Relaxed structures: HfPdCuIn

Biaxial strain was applied to HfPdCuIn in the (110) plane. Positive strain is tensile. The atoms and the rest of the lattice relaxed, so that the only stress is the imposed one.

HfPdCuIn (F-43m), relaxed in r2SCAN-L (VASP):
{"group": "F-43m", "cell": {"a": 6.485}, "sites": [["Cu", "4c", 0.25, 0.25, 0.25], ["Hf", "4a", 0, 0, 0], ["In", "4b", 0, 0, 0.5], ["Pd", "4d", 0.25, 0.25, 0.75]]}

HfPdCuIn (F-43m), relaxed in r2SCAN+D3(BJ)-ATM+SOC (our DFT code):
{"group": "F-43m", "cell": {"a": 6.435}, "sites": [["Cu", "4c", 0.25, 0.25, 0.25], ["Hf", "4a", 0, 0, 0], ["In", "4b", 0, 0, 0.5], ["Pd", "4d", 0.25, 0.25, 0.75]]}

HfPdCuIn (F-43m), relaxed in HSE03 (our DFT code):
{"group": "F-43m", "cell": {"a": 6.482}, "sites": [["Cu", "4c", 0.25, 0.25, 0.25], ["Hf", "4a", 0, 0, 0], ["In", "4b", 0, 0, 0.5], ["Pd", "4d", 0.25, 0.25, 0.75]]}

HfPdCuIn (F-43m), +1.5% biaxial strain in the (110) plane, relaxed in r2SCAN (our DFT code):
{"group": "Imm2", "cell": {"a": 4.502, "b": 4.635, "c": 6.554}, "sites": [["Cu", "2b", 0, 0.5, 0.7522], ["Hf", "2a", 0, 0, 0.0001], ["In", "2a", 0, 0, 0.498], ["Pd", "2b", 0, 0.5, 0.2497]]}

HfPdCuIn (F-43m), +1.5% biaxial strain in the (110) plane, relaxed in PBEsol (our DFT code):
{"group": "Imm2", "cell": {"a": 4.475, "b": 4.607, "c": 6.516}, "sites": [["Cu", "2b", 0, 0.5, 0.7523], ["Hf", "2a", 0, 0, 0.0001], ["In", "2a", 0, 0, 0.498], ["Pd", "2b", 0, 0.5, 0.2497]]}

HfPdCuIn (F-43m), +1.5% biaxial strain in the (110) plane, relaxed in r2SCAN-L (VASP):
{"group": "Imm2", "cell": {"a": 4.521, "b": 4.654, "c": 6.582}, "sites": [["Cu", "2b", 0, 0.5, 0.2479], ["Hf", "2a", 0, 0, 0.9999], ["In", "2a", 0, 0, 0.5021], ["Pd", "2b", 0, 0.5, 0.7501]]}

HfPdCuIn (F-43m), +1.5% biaxial strain in the (110) plane, relaxed in r2SCAN+D3(BJ)-ATM+SOC (our DFT code):
{"group": "Imm2", "cell": {"a": 4.487, "b": 4.618, "c": 6.531}, "sites": [["Cu", "2b", 0, 0.5, 0.7521], ["Hf", "2a", 0, 0, 0.0001], ["In", "2a", 0, 0, 0.498], ["Pd", "2b", 0, 0.5, 0.2498]]}

HfPdCuIn (F-43m), +1.5% biaxial strain in the (110) plane, relaxed in HSE06 (our DFT code):
{"group": "Imm2", "cell": {"a": 4.523, "b": 4.649, "c": 6.574}, "sites": [["Cu", "2b", 0, 0.5, 0.248], ["Hf", "2a", 0, 0, 0.0002], ["In", "2a", 0, 0, 0.5019], ["Pd", "2b", 0, 0.5, 0.7499]]}

HfPdCuIn (F-43m), +1.5% biaxial strain in the (110) plane, relaxed in HSE03 (our DFT code):
{"group": "Imm2", "cell": {"a": 4.527, "b": 4.652, "c": 6.58}, "sites": [["Cu", "2b", 0, 0.5, 0.2481], ["Hf", "2a", 0, 0, 0.0002], ["In", "2a", 0, 0, 0.5018], ["Pd", "2b", 0, 0.5, 0.7499]]}

HfPdCuIn (F-43m), +3% biaxial strain in the (110) plane, relaxed in r2SCAN (our DFT code):
{"group": "Imm2", "cell": {"a": 4.441, "b": 4.703, "c": 6.651}, "sites": [["Cu", "2b", 0, 0.5, 0.7542], ["Hf", "2a", 0, 0, 0.0002], ["In", "2a", 0, 0, 0.4961], ["Pd", "2b", 0, 0.5, 0.2496]]}

HfPdCuIn (F-43m), +3% biaxial strain in the (110) plane, relaxed in PBEsol (our DFT code):
{"group": "Imm2", "cell": {"a": 4.414, "b": 4.675, "c": 6.612}, "sites": [["Cu", "2b", 0, 0.5, 0.2457], ["Hf", "2a", 0, 0, 0.9997], ["In", "2a", 0, 0, 0.504], ["Pd", "2b", 0, 0.5, 0.7506]]}

HfPdCuIn (F-43m), +3% biaxial strain in the (110) plane, relaxed in r2SCAN-L (VASP):
{"group": "Imm2", "cell": {"a": 4.456, "b": 4.723, "c": 6.68}, "sites": [["Cu", "2b", 0, 0.5, 0.246], ["Hf", "2a", 0, 0, 0.9997], ["In", "2a", 0, 0, 0.5041], ["Pd", "2b", 0, 0.5, 0.7503]]}

HfPdCuIn (F-43m), +3% biaxial strain in the (110) plane, relaxed in r2SCAN+D3(BJ)-ATM+SOC (our DFT code):
{"group": "Imm2", "cell": {"a": 4.426, "b": 4.687, "c": 6.628}, "sites": [["Cu", "2b", 0, 0.5, 0.246], ["Hf", "2a", 0, 0, 0.9997], ["In", "2a", 0, 0, 0.5039], ["Pd", "2b", 0, 0.5, 0.7504]]}

HfPdCuIn (F-43m), +3% biaxial strain in the (110) plane, relaxed in HSE06 (our DFT code):
{"group": "Imm2", "cell": {"a": 4.468, "b": 4.717, "c": 6.671}, "sites": [["Cu", "2b", 0, 0.5, 0.246], ["Hf", "2a", 0, 0, 0.0004], ["In", "2a", 0, 0, 0.5037], ["Pd", "2b", 0, 0.5, 0.75]]}

HfPdCuIn (F-43m), +3% biaxial strain in the (110) plane, relaxed in HSE03 (our DFT code):
{"group": "Imm2", "cell": {"a": 4.47, "b": 4.721, "c": 6.677}, "sites": [["Cu", "2b", 0, 0.5, 0.2461], ["Hf", "2a", 0, 0, 0.0003], ["In", "2a", 0, 0, 0.5036], ["Pd", "2b", 0, 0.5, 0.75]]}

HfPdCuIn (F-43m), +4.5% biaxial strain in the (110) plane, relaxed in r2SCAN (our DFT code):
{"group": "Imm2", "cell": {"a": 4.379, "b": 4.771, "c": 6.748}, "sites": [["Cu", "2b", 0, 0.5, 0.2439], ["Hf", "2a", 0, 0, 0.9996], ["In", "2a", 0, 0, 0.5058], ["Pd", "2b", 0, 0.5, 0.7506]]}

HfPdCuIn (F-43m), +4.5% biaxial strain in the (110) plane, relaxed in PBEsol (our DFT code):
{"group": "Imm2", "cell": {"a": 4.353, "b": 4.743, "c": 6.708}, "sites": [["Cu", "2b", 0, 0.5, 0.2437], ["Hf", "2a", 0, 0, 0.9995], ["In", "2a", 0, 0, 0.5058], ["Pd", "2b", 0, 0.5, 0.7509]]}

HfPdCuIn (F-43m), +4.5% biaxial strain in the (110) plane, relaxed in r2SCAN-L (VASP):
{"group": "Imm2", "cell": {"a": 4.393, "b": 4.792, "c": 6.777}, "sites": [["Cu", "2b", 0, 0.5, 0.2445], ["Hf", "2a", 0, 0, 0.9993], ["In", "2a", 0, 0, 0.506], ["Pd", "2b", 0, 0.5, 0.7503]]}

HfPdCuIn (F-43m), +4.5% biaxial strain in the (110) plane, relaxed in r2SCAN+D3(BJ)-ATM+SOC (our DFT code):
{"group": "Imm2", "cell": {"a": 4.364, "b": 4.755, "c": 6.724}, "sites": [["Cu", "2b", 0, 0.5, 0.2441], ["Hf", "2a", 0, 0, 0.9995], ["In", "2a", 0, 0, 0.5058], ["Pd", "2b", 0, 0.5, 0.7507]]}

HfPdCuIn (F-43m), +4.5% biaxial strain in the (110) plane, relaxed in HSE06 (our DFT code):
{"group": "Imm2", "cell": {"a": 4.408, "b": 4.786, "c": 6.768}, "sites": [["Cu", "2b", 0, 0.5, 0.2433], ["Hf", "2a", 0, 0, 0.0007], ["In", "2a", 0, 0, 0.5055], ["Pd", "2b", 0, 0.5, 0.7504]]}

HfPdCuIn (F-43m), +4.5% biaxial strain in the (110) plane, relaxed in HSE03 (our DFT code):
{"group": "Imm2", "cell": {"a": 4.41, "b": 4.79, "c": 6.774}, "sites": [["Cu", "2b", 0, 0.5, 0.2435], ["Hf", "2a", 0, 0, 0.0006], ["In", "2a", 0, 0, 0.5055], ["Pd", "2b", 0, 0.5, 0.7504]]}

HfPdCuIn (F-43m), +4.5% biaxial strain in the (110) plane, other dimensions held, relaxed in r2SCAN (our DFT code):
{"group": "Imm2", "cell": {"a": 4.566, "b": 4.771, "c": 6.748}, "sites": [["Cu", "2b", 0, 0.5, 0.2463], ["Hf", "2a", 0, 0, 0.0003], ["In", "2a", 0, 0, 0.5032], ["Pd", "2b", 0, 0.5, 0.7502]]}

HfPdCuIn (F-43m), +4.5% biaxial strain in the (110) plane, other dimensions held, relaxed in PBEsol (our DFT code):
{"group": "Imm2", "cell": {"a": 4.539, "b": 4.743, "c": 6.708}, "sites": [["Cu", "2b", 0, 0.5, 0.2461], ["Hf", "2a", 0, 0, 0.0002], ["In", "2a", 0, 0, 0.5032], ["Pd", "2b", 0, 0.5, 0.7504]]}

HfPdCuIn (F-43m), +4.5% biaxial strain in the (110) plane, other dimensions held, relaxed in r2SCAN-L (VASP):
{"group": "Imm2", "cell": {"a": 4.586, "b": 4.792, "c": 6.777}, "sites": [["Cu", "2b", 0, 0.5, 0.2466], ["Hf", "2a", 0, 0, 0.0002], ["In", "2a", 0, 0, 0.5033], ["Pd", "2b", 0, 0.5, 0.75]]}

HfPdCuIn (F-43m), +4.5% biaxial strain in the (110) plane, other dimensions held, relaxed in r2SCAN+D3(BJ)-ATM+SOC (our DFT code):
{"group": "Imm2", "cell": {"a": 4.55, "b": 4.755, "c": 6.724}, "sites": [["Cu", "2b", 0, 0.5, 0.2464], ["Hf", "2a", 0, 0, 0.0002], ["In", "2a", 0, 0, 0.5032], ["Pd", "2b", 0, 0.5, 0.7502]]}

HfPdCuIn (F-43m), +4.5% biaxial strain in the (110) plane, other dimensions held, relaxed in HSE06 (our DFT code):
{"group": "Imm2", "cell": {"a": 4.58, "b": 4.786, "c": 6.768}, "sites": [["Cu", "2b", 0, 0.5, 0.2466], ["Hf", "2a", 0, 0, 0.0008], ["In", "2a", 0, 0, 0.5031], ["Pd", "2b", 0, 0.5, 0.7495]]}

HfPdCuIn (F-43m), +4.5% biaxial strain in the (110) plane, other dimensions held, relaxed in HSE03 (our DFT code):
{"group": "Imm2", "cell": {"a": 4.584, "b": 4.79, "c": 6.774}, "sites": [["Cu", "2b", 0, 0.5, 0.2467], ["Hf", "2a", 0, 0, 0.0008], ["In", "2a", 0, 0, 0.503], ["Pd", "2b", 0, 0.5, 0.7495]]}
